Relaxed structures: Si0.75Ge0.25/Si0.59375Ge0.40625 on Si0.65625Ge0.34375(001)

Each layer is strained to the substrate's lattice, and an alloy is one quasirandom cell.

Bulk Si0.75Ge0.25, strained in its (001) plane (8 Ge and 24 Si atoms), relaxed in r2SCAN+rVV10:
32
Lattice="7.7881 0 0 0 7.7881 0 0 0 10.9198" pbc="T T T"
Si 0.004 0.008 0.688
Si 3.89 0.003 0.683
Si 0.024 3.888 0.662
Si 3.871 3.892 0.657
Si 5.833 0.024 2.024
Si 1.951 3.897 2.03
Ge 5.838 3.869 2.016
Si 1.954 7.785 2.037
Si 1.974 1.946 3.37
Si 5.812 1.926 3.396
Si 1.951 5.842 3.393
Ge 5.837 5.862 3.42
Ge 0.003 1.939 4.73
Si 3.889 1.963 4.752
Si 0.031 5.848 4.759
Si 3.862 5.824 4.779
Ge 3.89 0.006 6.149
Ge 0.025 3.911 6.142
Si 3.869 3.887 6.121
Ge 0.004 7.769 6.171
Si 1.952 0.024 7.537
Si 1.975 3.87 7.515
Ge 5.811 3.898 7.532
Si 5.836 7.785 7.553
Si 1.951 1.946 8.881
Si 5.838 1.927 8.906
Ge 1.955 5.841 8.888
Si 5.834 5.862 8.914
Si 0.01 1.944 10.236
Si 3.885 1.94 10.242
Si 3.912 5.848 10.268
Si 7.772 5.845 10.263

Bulk Si0.59375Ge0.40625, strained in its (001) plane (13 Ge and 19 Si atoms), relaxed in r2SCAN+rVV10:
32
Lattice="7.7881 0 0 0 7.7881 0 0 0 11.0306" pbc="T T T"
Ge 0.014 0.026 0.716
Ge 0.01 3.869 0.722
Si 3.883 3.922 0.728
Ge 3.88 7.758 0.723
Si 1.944 0.003 2.124
Si 1.971 3.893 2.099
Si 5.817 3.915 2.069
Si 5.845 7.768 2.093
Si 1.926 5.835 3.432
Si 5.862 5.831 3.436
Si 1.957 1.954 3.453
Ge 5.83 1.958 3.459
Si 0.032 1.978 4.809
Si 3.861 1.951 4.836
Si 0.009 5.808 4.788
Ge 3.886 5.838 4.814
Si 3.88 0.025 6.175
Si 0.037 3.9 6.172
Si 3.859 3.87 6.193
Ge 0.013 7.78 6.151
Ge 5.845 3.889 7.521
Ge 1.973 0 7.602
Ge 5.815 0.004 7.55
Si 1.945 3.893 7.573
Si 1.927 1.978 8.958
Ge 5.864 1.955 8.979
Si 1.978 5.808 8.952
Ge 5.807 5.831 8.971
Si 0.03 1.952 10.338
Ge 0.032 5.837 10.33
Ge 3.865 1.98 10.366
Si 3.86 5.808 10.359

A superlattice of the two layers (29 Ge and 67 Si atoms), relaxed in r2SCAN:
96
Lattice="7.7881 0 0 0 7.7881 0 0 0 32.9256" pbc="T T T"
Si 0.032 3.893 0.648
Si 0.005 0.003 0.671
Si 3.887 0.016 0.682
Si 3.861 3.881 0.66
Si 5.836 0.023 2.011
Si 1.947 3.901 2.033
Ge 5.84 3.871 2.001
Si 1.951 7.783 2.031
Si 1.971 1.945 3.366
Si 5.814 1.927 3.384
Si 1.95 5.844 3.393
Ge 5.837 5.863 3.412
Ge 0.001 1.938 4.727
Si 3.89 1.963 4.744
Si 0.03 5.849 4.758
Si 3.863 5.825 4.776
Ge 3.892 0.007 6.147
Ge 0.025 3.912 6.142
Si 3.87 3.886 6.118
Ge 0.002 7.769 6.172
Si 1.952 0.024 7.538
Si 1.976 3.869 7.516
Ge 5.81 3.897 7.535
Si 5.836 7.785 7.558
Si 1.952 1.947 8.884
Si 5.838 1.926 8.912
Ge 1.955 5.841 8.891
Si 5.834 5.862 8.92
Si 0.011 1.944 10.241
Si 3.884 1.94 10.247
Si 3.911 5.849 10.275
Si 7.772 5.845 10.27
Si 0.005 0.009 11.616
Si 3.889 0.004 11.611
Si 0.024 3.886 11.588
Si 3.871 3.891 11.582
Si 5.834 0.026 12.95
Ge 5.837 3.866 12.945
Si 1.952 3.895 12.955
Si 1.955 7.787 12.969
Si 5.81 1.923 14.33
Si 1.978 1.95 14.303
Si 1.951 5.838 14.317
Ge 5.839 5.865 14.347
Ge 0.005 1.942 15.663
Si 3.889 1.963 15.693
Si 0.034 5.845 15.687
Si 3.861 5.823 15.703
Ge 0.007 3.915 17.084
Si 3.887 3.894 17.059
Ge 0.013 7.766 17.1
Ge 3.883 7.786 17.085
Si 5.811 3.919 18.429
Si 1.949 0.004 18.495
Si 1.978 3.889 18.451
Si 5.841 7.763 18.47
Si 1.953 1.958 19.818
Ge 5.835 1.961 19.823
Si 1.939 5.83 19.795
Si 5.85 5.826 19.81
Si 0.011 5.804 21.147
Si 0.032 1.981 21.181
Si 3.861 1.953 21.201
Ge 3.884 5.835 21.195
Si 3.879 0.028 22.547
Si 0.038 3.902 22.543
Ge 0.015 7.777 22.519
Si 3.858 3.866 22.569
Ge 5.814 0.004 23.925
Si 1.944 3.893 23.948
Ge 5.846 3.889 23.896
Ge 1.973 0 23.979
Si 1.927 1.981 25.337
Si 1.98 5.806 25.331
Ge 5.864 1.957 25.358
Ge 5.805 5.83 25.351
Si 0.031 1.955 26.719
Ge 0.033 5.835 26.711
Si 3.859 5.804 26.744
Ge 3.863 1.985 26.751
Ge 0.016 0.028 28.125
Ge 0.012 3.868 28.14
Ge 3.878 7.757 28.135
Si 3.881 3.924 28.158
Si 1.942 0.003 29.537
Si 1.964 3.894 29.533
Si 5.824 3.915 29.496
Si 5.846 7.77 29.501
Si 1.954 1.944 30.876
Ge 5.832 1.949 30.88
Si 1.916 5.846 30.86
Si 5.872 5.841 30.852
Si 0.031 1.946 32.241
Si 0.001 5.845 32.236
Ge 3.893 5.848 32.217
Si 3.861 1.943 32.256
